Relaxed structures from a DFT study of cyclo[C(CH2)CHCHCHCHCH] adsorbed on Mo(110)

They can include metastable forms and reference structures, such as a clean host or a free molecule. Learned potentials proposed many of the starting structures, and made any amorphous part.

A slab (C7H7Mo64), relaxed in rev-vdW-DF2 with the first 32 atoms held:
78
Lattice="10.9074 0 0 -3.6358 10.2836 0 0 0 22.5" pbc="T T F"
Mo 0 0 6
Mo 2.727 0 6
Mo 5.454 0 6
Mo 8.181 0 6
Mo -0.909 2.571 6
Mo 1.818 2.571 6
Mo 4.545 2.571 6
Mo 7.272 2.571 6
Mo -1.818 5.142 6
Mo 0.909 5.142 6
Mo 3.636 5.142 6
Mo 6.363 5.142 6
Mo -2.727 7.713 6
Mo 0 7.713 6
Mo 2.727 7.713 6
Mo 5.454 7.713 6
Mo 0.909 1.285 8.226
Mo 3.636 1.285 8.226
Mo 6.363 1.285 8.226
Mo 9.089 1.285 8.226
Mo 0 3.856 8.226
Mo 2.727 3.856 8.226
Mo 5.454 3.856 8.226
Mo 8.181 3.856 8.226
Mo -0.909 6.427 8.226
Mo 1.818 6.427 8.226
Mo 4.545 6.427 8.226
Mo 7.272 6.427 8.226
Mo -1.818 8.998 8.226
Mo 0.909 8.998 8.226
Mo 3.636 8.998 8.226
Mo 6.363 8.998 8.226
Mo 9.985 2.552 10.442
Mo 6.362 5.143 10.444
Mo 5.459 0 10.463
Mo 1.803 2.578 10.47
Mo 4.533 2.585 10.467
Mo 7.272 2.567 10.462
Mo -1.806 5.131 10.472
Mo 0.933 5.148 10.453
Mo 3.634 5.159 10.453
Mo -2.724 7.715 10.45
Mo 0.015 7.706 10.474
Mo 2.739 7.727 10.457
Mo 5.455 7.713 10.474
Mo -3.63 10.278 10.471
Mo -0.907 10.281 10.45
Mo 4.548 10.279 10.478
Mo 0.986 1.239 12.606
Mo 3.668 1.248 12.597
Mo 6.366 1.286 12.605
Mo 9.11 1.284 12.62
Mo 5.482 3.845 12.599
Mo 8.125 3.895 12.615
Mo 4.558 6.426 12.589
Mo 7.285 6.426 12.603
Mo -0.977 6.457 12.607
Mo -1.808 8.989 12.616
Mo 0.907 9.004 12.598
Mo 3.635 9.002 12.607
Mo 6.374 9.005 12.613
Mo -0.01 3.803 12.655
Mo 2.782 3.836 12.736
Mo 1.823 6.371 12.697
C 9.512 3.272 14.478
C 0.026 5.375 14.593
C 1.1 3.152 14.749
C -0.109 3.932 14.791
H 8.627 3.871 14.819
H -0.889 5.973 14.827
H 9.445 2.243 14.893
C 2.412 3.777 14.916
C 2.482 5.225 14.92
C 1.302 6.035 14.873
H 1.022 2.085 15.02
H 3.399 5.676 15.309
H 3.193 3.221 15.438
H 1.298 7.005 15.374

A slab (C7H7Mo64), relaxed in rev-vdW-DF2 with the first 32 atoms held:
78
Lattice="10.9074 0 0 -3.6358 10.2836 0 0 0 22.5" pbc="T T F"
Mo 0 0 6
Mo 2.727 0 6
Mo 5.454 0 6
Mo 8.181 0 6
Mo -0.909 2.571 6
Mo 1.818 2.571 6
Mo 4.545 2.571 6
Mo 7.272 2.571 6
Mo -1.818 5.142 6
Mo 0.909 5.142 6
Mo 3.636 5.142 6
Mo 6.363 5.142 6
Mo -2.727 7.713 6
Mo 0 7.713 6
Mo 2.727 7.713 6
Mo 5.454 7.713 6
Mo 0.909 1.285 8.226
Mo 3.636 1.285 8.226
Mo 6.363 1.285 8.226
Mo 9.089 1.285 8.226
Mo 0 3.856 8.226
Mo 2.727 3.856 8.226
Mo 5.454 3.856 8.226
Mo 8.181 3.856 8.226
Mo -0.909 6.427 8.226
Mo 1.818 6.427 8.226
Mo 4.545 6.427 8.226
Mo 7.272 6.427 8.226
Mo -1.818 8.998 8.226
Mo 0.909 8.998 8.226
Mo 3.636 8.998 8.226
Mo 6.363 8.998 8.226
Mo 9.99 2.564 10.444
Mo 0.905 5.144 10.448
Mo 2.73 7.723 10.445
Mo 0.003 0.005 10.462
Mo 2.723 0.008 10.459
Mo 5.45 0.004 10.472
Mo 8.179 0.002 10.468
Mo 1.808 2.579 10.474
Mo 4.542 2.573 10.462
Mo 7.266 2.574 10.472
Mo 3.625 5.149 10.474
Mo 6.353 5.143 10.459
Mo 9.088 5.127 10.457
Mo -2.718 7.707 10.466
Mo 0.014 7.719 10.457
Mo 5.45 7.708 10.462
Mo 0.9 1.258 12.606
Mo 3.616 1.29 12.614
Mo 6.35 1.295 12.606
Mo 9.083 1.279 12.603
Mo 2.778 3.821 12.624
Mo 8.171 3.834 12.588
Mo 5.441 3.874 12.614
Mo -0.932 6.444 12.645
Mo 4.567 6.446 12.607
Mo 7.245 6.469 12.625
Mo -1.867 9.011 12.625
Mo 0.926 9.016 12.588
Mo 3.639 9.006 12.604
Mo 6.318 9.03 12.605
Mo -0.005 3.847 12.679
Mo 1.826 6.436 12.68
C -1.987 7.19 14.519
C 1.536 4.699 14.638
C -0.925 4.907 14.792
C -0.809 6.357 14.801
C 0.52 6.95 14.791
C 0.238 4.073 14.877
H 2.415 4.077 14.914
C 1.694 6.131 14.878
H 7.952 6.763 14.873
H -1.907 8.245 14.873
H 9.014 4.486 15.1
H 0.594 8.003 15.099
H 0.18 3.103 15.373
H 2.59 6.51 15.373

A slab (C7H7Mo64), relaxed in rev-vdW-DF2 with the first 32 atoms held:
78
Lattice="10.9074 0 0 -3.6358 10.2836 0 0 0 22.5" pbc="T T F"
Mo 0 0 6
Mo 2.727 0 6
Mo 5.454 0 6
Mo 8.181 0 6
Mo -0.909 2.571 6
Mo 1.818 2.571 6
Mo 4.545 2.571 6
Mo 7.272 2.571 6
Mo -1.818 5.142 6
Mo 0.909 5.142 6
Mo 3.636 5.142 6
Mo 6.363 5.142 6
Mo -2.727 7.713 6
Mo 0 7.713 6
Mo 2.727 7.713 6
Mo 5.454 7.713 6
Mo 0.909 1.285 8.226
Mo 3.636 1.285 8.226
Mo 6.363 1.285 8.226
Mo 9.089 1.285 8.226
Mo 0 3.856 8.226
Mo 2.727 3.856 8.226
Mo 5.454 3.856 8.226
Mo 8.181 3.856 8.226
Mo -0.909 6.427 8.226
Mo 1.818 6.427 8.226
Mo 4.545 6.427 8.226
Mo 7.272 6.427 8.226
Mo -1.818 8.998 8.226
Mo 0.909 8.998 8.226
Mo 3.636 8.998 8.226
Mo 6.363 8.998 8.226
Mo 0.014 0.019 10.442
Mo 7.27 2.572 10.444
Mo -0.905 2.572 10.462
Mo 1.824 2.57 10.478
Mo 4.545 2.57 10.474
Mo 0.911 5.137 10.463
Mo 3.627 5.125 10.457
Mo 6.346 5.138 10.453
Mo 9.073 5.148 10.466
Mo 0.004 7.712 10.45
Mo 2.739 7.7 10.474
Mo 5.456 7.688 10.453
Mo 8.169 7.725 10.469
Mo -0.902 10.28 10.471
Mo 1.817 10.28 10.45
Mo 4.559 10.276 10.472
Mo 0.916 1.266 12.62
Mo 3.632 1.273 12.613
Mo 6.368 1.273 12.603
Mo 9.034 1.326 12.614
Mo 5.459 3.845 12.589
Mo 8.201 3.833 12.598
Mo 0.001 3.854 12.605
Mo 2.724 3.856 12.607
Mo -0.861 6.409 12.597
Mo 1.813 6.428 12.598
Mo -1.748 8.94 12.607
Mo 0.922 8.992 12.616
Mo 3.584 9.054 12.607
Mo 4.602 6.442 12.7
Mo 7.312 6.382 12.736
Mo 6.411 9.025 12.653
C 10.089 0.228 14.472
C 4.947 8.466 14.591
C 7.403 8.202 14.746
H 9.229 0.862 14.815
H 4.077 9.128 14.824
C 6.261 9.079 14.788
H 0.129 0.635 14.889
C 5.916 6.205 14.925
C 7.255 6.757 14.916
C 4.756 7.044 14.875
H -2.525 8.636 15.018
H 5.8 5.189 15.312
H 8.045 6.208 15.434
H 3.841 6.722 15.376

A slab (C7H7Mo64), relaxed in rev-vdW-DF2 with the first 32 atoms held:
78
Lattice="10.9074 0 0 -3.6358 10.2836 0 0 0 22.5" pbc="T T F"
Mo 0 0 6
Mo 2.727 0 6
Mo 5.454 0 6
Mo 8.181 0 6
Mo -0.909 2.571 6
Mo 1.818 2.571 6
Mo 4.545 2.571 6
Mo 7.272 2.571 6
Mo -1.818 5.142 6
Mo 0.909 5.142 6
Mo 3.636 5.142 6
Mo 6.363 5.142 6
Mo -2.727 7.713 6
Mo 0 7.713 6
Mo 2.727 7.713 6
Mo 5.454 7.713 6
Mo 0.909 1.285 8.226
Mo 3.636 1.285 8.226
Mo 6.363 1.285 8.226
Mo 9.089 1.285 8.226
Mo 0 3.856 8.226
Mo 2.727 3.856 8.226
Mo 5.454 3.856 8.226
Mo 8.181 3.856 8.226
Mo -0.909 6.427 8.226
Mo 1.818 6.427 8.226
Mo 4.545 6.427 8.226
Mo 7.272 6.427 8.226
Mo -1.818 8.998 8.226
Mo 0.909 8.998 8.226
Mo 3.636 8.998 8.226
Mo 6.363 8.998 8.226
Mo 2.727 0.007 10.449
Mo 8.177 0 10.442
Mo 0.913 5.142 10.441
Mo 8.161 7.694 10.435
Mo 5.434 0.006 10.478
Mo -0.888 2.558 10.467
Mo 1.842 2.574 10.46
Mo 4.555 2.583 10.461
Mo 7.279 2.569 10.464
Mo -1.81 5.136 10.462
Mo 3.634 5.15 10.472
Mo 6.366 5.136 10.478
Mo -0.012 7.713 10.463
Mo 2.714 7.725 10.461
Mo 5.444 7.713 10.47
Mo -3.63 10.269 10.469
Mo 6.417 1.302 12.577
Mo 9.087 1.285 12.603
Mo 0.002 3.863 12.598
Mo 2.729 3.907 12.581
Mo 5.462 3.873 12.6
Mo 8.186 3.867 12.621
Mo -0.854 6.378 12.583
Mo 1.814 6.441 12.602
Mo 4.544 6.436 12.605
Mo 7.294 6.398 12.596
Mo -1.864 8.945 12.634
Mo 3.637 9.011 12.602
Mo 6.293 9.043 12.611
Mo 0.915 1.327 12.709
Mo 3.649 1.295 12.724
Mo 0.913 9.001 12.669
C 7.692 8.565 14.538
C 0.311 10.067 14.749
H 6.683 8.99 14.789
C -0.763 9.074 14.763
C -2.138 9.528 14.771
C 1.188 0.674 14.879
C 2.277 1.607 14.949
C 3.641 1.183 14.963
H 7.805 7.571 15.001
H 1.302 9.743 15.099
H -0.542 8.087 15.176
H 0.239 0.957 15.345
H 2.06 2.624 15.285
H 4.399 1.843 15.387

A slab (C7H7Mo64), relaxed in rev-vdW-DF2 with the first 32 atoms held:
78
Lattice="10.9074 0 0 -3.6358 10.2836 0 0 0 22.5" pbc="T T F"
Mo 0 0 6
Mo 2.727 0 6
Mo 5.454 0 6
Mo 8.181 0 6
Mo -0.909 2.571 6
Mo 1.818 2.571 6
Mo 4.545 2.571 6
Mo 7.272 2.571 6
Mo -1.818 5.142 6
Mo 0.909 5.142 6
Mo 3.636 5.142 6
Mo 6.363 5.142 6
Mo -2.727 7.713 6
Mo 0 7.713 6
Mo 2.727 7.713 6
Mo 5.454 7.713 6
Mo 0.909 1.285 8.226
Mo 3.636 1.285 8.226
Mo 6.363 1.285 8.226
Mo 9.089 1.285 8.226
Mo 0 3.856 8.226
Mo 2.727 3.856 8.226
Mo 5.454 3.856 8.226
Mo 8.181 3.856 8.226
Mo -0.909 6.427 8.226
Mo 1.818 6.427 8.226
Mo 4.545 6.427 8.226
Mo 7.272 6.427 8.226
Mo -1.818 8.998 8.226
Mo 0.909 8.998 8.226
Mo 3.636 8.998 8.226
Mo 6.363 8.998 8.226
Mo 5.484 0.008 10.444
Mo 4.544 2.569 10.441
Mo 8.188 0.003 10.458
Mo -0.909 2.57 10.475
Mo 1.823 2.569 10.462
Mo 7.266 2.579 10.473
Mo 0.897 5.134 10.451
Mo 3.63 5.147 10.461
Mo 9.075 5.13 10.453
Mo 6.35 5.154 10.465
Mo -2.718 7.714 10.46
Mo 0.009 7.702 10.452
Mo 2.731 7.718 10.453
Mo 5.442 7.724 10.476
Mo -3.628 10.277 10.475
Mo -0.902 10.271 10.467
Mo 0.916 1.285 12.614
Mo 3.634 1.307 12.589
Mo 6.362 1.325 12.572
Mo 9.091 1.295 12.6
Mo 2.741 3.806 12.577
Mo -0.017 3.854 12.595
Mo 5.446 3.866 12.602
Mo 8.192 3.85 12.613
Mo -0.937 6.433 12.601
Mo 7.26 6.446 12.598
Mo 0.872 8.98 12.636
Mo 6.424 9.001 12.591
Mo 1.837 6.358 12.657
Mo 4.562 6.424 12.681
Mo -1.796 9.026 12.659
Mo 3.626 9.024 12.728
C -0.348 8.072 14.492
H -0.835 7.072 14.7
C 1.126 7.915 14.677
C 3.112 6.409 14.802
C 3.994 7.571 14.795
C 2.008 9.066 14.801
C 1.682 6.583 14.853
C 3.429 8.892 14.956
H 1.581 10.015 15.135
H 3.511 5.472 15.198
H 5.012 7.433 15.173
H -0.845 8.794 15.165
H 1.067 5.81 15.317
H 4.009 9.664 15.461
